Relaxed structures: Im-3m Li(110) on P-3m1 Ta2C(01-11)

8 cells of Li(110) on 4 of Ta2C(01-11), with [1-1-3] along [1-213]; the film is strained by +2.8% and −0.6% in the plane and −1.3% along its normal. The learned potential PET-MAD placed the film on the substrate, for up to three pairs of terminations. DFT then relaxed up to 6 Å on each side of the interface, with the rest of the substrate held and the rest of the film rigid, and the same atoms of each slab alone.

The interface (C20Li40Ta40), relaxed in r2SCAN+rVV10:
100
Lattice="-1.5513 5.6192 0 -10.8592 -5.6192 0 0 0 34.56" pbc="T T F"
C -10.858 -0.392 6.626
C -7.756 -0.392 6.626
C -4.653 -0.392 6.626
C -1.55 -0.392 6.626
Ta -10.857 -4.558 6.668
Ta -9.306 1.061 6.668
Ta -6.203 1.061 6.668
Ta -3.1 1.061 6.668
Ta -9.308 -1.879 6.927
Ta -6.206 -1.879 6.927
Ta -4.654 3.74 6.927
Ta -1.552 3.74 6.927
Ta -10.859 -0.236 8.929
Ta -7.756 -0.236 8.929
Ta -4.654 -0.236 8.929
Ta -1.551 -0.236 8.929
C -9.308 -1.758 9.047
C -6.205 -1.758 9.047
C -4.654 3.861 9.047
C -1.551 3.861 9.047
Ta -10.861 -3.29 9.225
Ta -7.758 -3.29 9.225
Ta -6.207 2.329 9.225
Ta -3.104 2.329 9.225
Ta -9.308 -1.522 11.23
Ta -6.205 -1.521 11.23
Ta -3.103 -1.522 11.23
Ta -1.551 4.098 11.23
C -10.859 -3.05 11.418
C -7.757 -3.05 11.418
C -6.205 2.57 11.418
C -3.103 2.57 11.418
Ta -9.308 -4.578 11.606
Ta -7.757 1.042 11.606
Ta -4.654 1.042 11.606
Ta -1.551 1.042 11.606
Ta -10.861 -2.804 13.599
Ta -7.759 -2.802 13.602
Ta -6.207 2.816 13.601
Ta -3.103 2.816 13.6
C -9.311 -4.352 13.784
C -7.76 1.268 13.783
C -4.658 1.268 13.782
C -1.554 1.266 13.781
Ta -9.312 -0.257 13.93
Ta -6.21 -0.258 13.932
Ta -3.109 -0.258 13.93
Ta -1.556 5.361 13.927
Ta -9.316 -4.196 15.924
Ta -7.766 1.423 15.923
Ta -4.66 1.427 15.921
Ta -1.557 1.422 15.919
Ta -10.855 -1.586 16.23
Ta -7.756 -1.584 16.247
Ta -4.654 -1.584 16.247
C -9.312 -0.085 16.173
C -6.209 -0.084 16.171
C -3.107 -0.084 16.174
Ta -3.103 4.033 16.236
C -1.555 5.53 16.167
Li -0.022 0.073 18.238
Li -6.184 0.162 18.232
Li -3.134 0.205 18.24
Li -9.343 0.146 18.252
Li -9.167 -2.817 18.543
Li -6.109 -2.841 18.523
Li -1.338 2.787 18.506
Li -4.462 2.866 18.547
Li -2.038 -0.569 20.726
Li -7.565 -0.546 20.662
Li -4.757 -1.909 20.817
Li -10.485 -1.416 20.766
Li -10.419 -4.581 20.852
Li -4.934 1.079 20.857
Li -7.551 -3.659 20.958
Li -2.305 2.514 21.012
Li -10.333 -3.256 23.311
Li -7.618 -1.851 23.311
Li -4.903 -0.446 23.311
Li -9.751 0.256 23.311
Li -2.188 0.958 23.311
Li -7.036 1.661 23.311
Li -4.321 3.066 23.311
Li -1.606 4.471 23.311
Li -10.627 -5.008 25.703
Li -7.912 -3.603 25.703
Li -5.197 -2.198 25.703
Li -10.045 -1.496 25.703
Li -2.482 -0.793 25.703
Li -7.33 -0.091 25.703
Li -4.615 1.314 25.703
Li -1.901 2.719 25.703
Li -10.348 -3.246 28.041
Li -7.633 -1.841 28.041
Li -4.918 -0.436 28.041
Li -9.766 0.266 28.041
Li -2.204 0.969 28.041
Li -7.051 1.671 28.041
Li -4.337 3.076 28.041
Li -1.622 4.481 28.041

The strained slab of Im-3m Li(110) alone (Li40), relaxed in r2SCAN+rVV10:
40
Lattice="-1.5513 5.6192 0 -10.8592 -5.6192 0 0 0 23.04" pbc="T T F"
Li -10.338 -3.262 6.794
Li -7.623 -1.858 6.794
Li -4.908 -0.453 6.794
Li -9.756 0.25 6.794
Li -2.193 0.952 6.794
Li -7.041 1.655 6.794
Li -4.326 3.059 6.794
Li -1.611 4.464 6.794
Li -10.617 -5.024 9.13
Li -7.902 -3.62 9.13
Li -5.187 -2.215 9.13
Li -10.035 -1.512 9.13
Li -2.472 -0.81 9.13
Li -7.32 -0.108 9.13
Li -4.605 1.297 9.13
Li -1.891 2.702 9.13
Li -10.321 -3.273 11.517
Li -7.606 -1.869 11.517
Li -4.891 -0.464 11.517
Li -9.739 0.239 11.517
Li -2.177 0.941 11.517
Li -7.024 1.643 11.517
Li -4.31 3.048 11.517
Li -1.595 4.453 11.517
Li -10.615 -5.025 13.908
Li -7.9 -3.62 13.908
Li -5.186 -2.216 13.908
Li -10.033 -1.513 13.908
Li -2.471 -0.811 13.908
Li -7.319 -0.108 13.908
Li -4.604 1.296 13.908
Li -1.889 2.701 13.908
Li -10.336 -3.263 16.246
Li -7.622 -1.859 16.246
Li -4.907 -0.454 16.246
Li -9.755 0.249 16.246
Li -2.192 0.951 16.246
Li -7.04 1.653 16.246
Li -4.325 3.058 16.246
Li -1.61 4.463 16.246
